Relaxed structures from a DFT study of the aqueous cleavage of the Si-N bond of Si(NH2)2(OH)-NHSiH3 (a cluster model of silicon nitride) by HO2⁻ (keeping its O-O bond); 3 further explicit waters

They can include metastable forms and fragments. Learned potentials proposed many of the starting structures.

The reactants' complex (16 H, 3 N, 6 O and 2 Si atoms, charge -1, singlet), relaxed in B3LYP-D4 in a continuum of water:
27
pbc="F F F"
N -1.386 0.195 1.947
Si -0.263 -0.453 0.81
N -1.284 -1.481 -0.183
O 0.537 0.538 -0.174
N 0.928 -1.301 1.749
Si 2.622 -1.392 1.449
O -0.838 2.301 -1.481
O -1.275 1.605 -2.672
O -3.118 -0.007 -1.594
O 1.002 -0.215 -2.696
O 1.988 2.514 0.827
H -1.032 0.718 2.745
H -2.246 0.621 1.605
H -1.787 -2.212 0.323
H -0.801 -1.925 -0.967
H -0.298 1.595 -0.972
H 0.584 -1.887 2.51
H 2.935 -1.791 0.05
H 3.203 -2.407 2.367
H 3.332 -0.105 1.688
H -2.021 1.035 -2.326
H -2.487 -0.551 -1.024
H -3.684 0.468 -0.966
H 0.935 -0.018 -1.721
H 0.255 0.312 -3.039
H 1.456 1.742 0.468
H 2.741 2.101 1.276

The products' complex (16 H, 3 N, 6 O and 2 Si atoms, charge -1, singlet), relaxed in B3LYP-D4 in a continuum of water:
27
pbc="F F F"
N -1.483 1.073 -1.243
Si -1.242 0.479 0.368
N -1.833 -1.125 0.355
O 0.249 0.757 0.855
N 1.671 -1.525 -0.467
Si 1.053 -3.134 -0.295
O -2.342 1.175 1.493
O -2.033 2.577 1.749
O 0.65 -0.151 -2.773
O 0.273 2.057 3.095
O 1.851 1.969 -0.909
H -2.419 0.975 -1.638
H -1.15 2.019 -1.427
H -1.764 -1.737 1.163
H 2.686 -1.431 -0.413
H 1.66 1.444 -1.706
H 1.233 -0.774 0.087
H 2.112 -4.064 -0.761
H 0.681 -3.503 1.099
H -0.153 -3.327 -1.138
H -1.918 -1.651 -0.51
H 1.063 -0.707 -2.066
H -0.148 0.226 -2.326
H 0.903 2.79 3.032
H 0.388 1.525 2.237
H -1.249 2.515 2.36
H 1.261 1.546 -0.221

An intermediate (16 H, 3 N, 6 O and 2 Si atoms, charge -1, singlet), relaxed in B3LYP-D4 in a continuum of water:
27
pbc="F F F"
N 2.024 -0.251 0.022
Si 0.347 0.219 -0.234
N 0.218 0.432 1.81
O -0.855 -0.879 -0.178
N -0.049 1.913 -0.403
Si 0.005 2.786 -1.885
O -0.558 -0.603 -2.66
O 0.59 0.056 -2.044
O -0.768 -2.968 1.347
O -3.138 0.081 0.71
O 2.031 -2.867 1.121
H 2.061 -1.962 0.709
H 2.597 -0.285 -0.819
H -0.734 0.69 2.081
H 0.847 1.125 2.226
H -0.253 2.47 0.425
H 2.544 0.242 0.748
H -0.966 2.334 -2.915
H 1.347 2.839 -2.527
H -0.357 4.196 -1.553
H -2.26 -0.272 0.358
H -1.175 -3.69 0.847
H -0.82 -2.155 0.735
H 1.068 -3.022 1.244
H -3.186 0.987 0.373
H -0.976 -0.953 -1.811
H 0.414 -0.462 2.27

An intermediate (16 H, 3 N, 6 O and 2 Si atoms, charge -1, singlet), relaxed in B3LYP-D4 in a continuum of water:
27
pbc="F F F"
N 2.04 1.47 -0.173
Si 0.847 0.227 -0.334
N 2.243 -1.114 0.203
O -0.152 -0.2 0.858
N -0.443 1.483 -1.109
Si -1.829 1.8 -0.044
O -0.262 -0.451 -2.74
O 0.81 -0.715 -1.765
O 0.602 0.134 3.322
O -1.403 -2.447 0.793
O -2.064 -2.21 -1.942
H 2.924 1.328 0.308
H 1.799 2.456 -0.204
H 2.576 -0.934 1.155
H 3.066 -1.145 -0.405
H -0.033 2.341 -1.491
H -0.679 0.866 -1.959
H -2.712 0.622 0.032
H -1.402 2.299 1.278
H -2.603 2.897 -0.694
H -0.907 -1.554 0.833
H 0.866 1.062 3.399
H 0.319 0.026 2.353
H -2.182 -2.33 1.356
H -1.878 -2.322 -0.984
H -1.382 -1.535 -2.255
H 1.84 -2.054 0.208

An intermediate (16 H, 3 N, 6 O and 2 Si atoms, charge -1, singlet), relaxed in B3LYP-D4 in a continuum of water:
27
pbc="F F F"
N 1.123 -0.517 -0.568
Si -0.413 -0.441 0.308
N -0.609 0.612 1.709
O -0.952 0.811 -0.844
N -1.691 -1.567 -0.159
Si -2.597 -1.55 -1.619
O 0.219 -1.664 1.554
O 0.609 -2.928 0.951
O 2.876 1.502 -0.039
O 0.739 2.921 -1.283
O 1.768 1.908 2.499
H 1.041 -0.341 -1.569
H 1.631 -1.391 -0.441
H 0.925 1.456 2.22
H -1.261 1.387 1.596
H -0.14 -3.119 0.35
H -2.006 -2.231 0.547
H -3.568 -0.425 -1.743
H -3.39 -2.809 -1.687
H -1.723 -1.494 -2.82
H -1.818 1.187 -0.637
H 3.751 1.243 -0.365
H 2.267 0.707 -0.208
H 2.325 1.833 1.696
H 0.112 2.167 -1.134
H 1.582 2.588 -0.916
H -0.799 0.153 2.599

An intermediate (16 H, 3 N, 6 O and 2 Si atoms, charge -1, singlet), relaxed in B3LYP-D4 in a continuum of water:
27
pbc="F F F"
N 0.976 1.9 0.381
Si 0.656 0.638 -0.788
N -0.494 0.744 -2.096
O 2.059 1.056 -1.705
N -0.898 0.065 0.523
Si -2.578 0.609 0.491
O 1.288 -0.935 -0.535
O 0.419 -2.05 -0.137
O 1.262 -2.142 2.324
O 2.12 0.516 2.641
O -0.8 -2.131 -2.519
H 0.2 2.344 0.867
H 1.639 2.614 0.085
H -1.484 0.928 -1.96
H -0.172 1.252 -2.918
H -0.366 -2.266 -1.63
H -0.765 -0.971 0.372
H -3.176 0.181 -0.793
H -3.338 0.023 1.62
H -2.592 2.086 0.595
H 2.338 0.368 -2.324
H -0.501 0.226 1.455
H 0.496 -2.329 2.886
H 1.763 0.997 1.854
H 1.807 -0.411 2.53
H -0.761 -1.15 -2.591
H 0.903 -2.163 1.373
